Relaxed crystal structures

HfSnO4 (Pmn21), no spin, relaxed in r2SCAN:
{"group": "Pmn2_1", "cell": {"a": 3.208, "b": 9.603, "c": 4.804}, "sites": [["Hf", "2a", 0, 0.1267, 0], ["Sn", "2a", 0, 0.623, 0.0019], ["O", "2a", 0, 0.2796, 0.3083], ["O", "2a", 0, 0.4744, 0.6936], ["O", "2a", 0, 0.7754, 0.3028], ["O", "2a", 0, 0.9704, 0.6953]]}
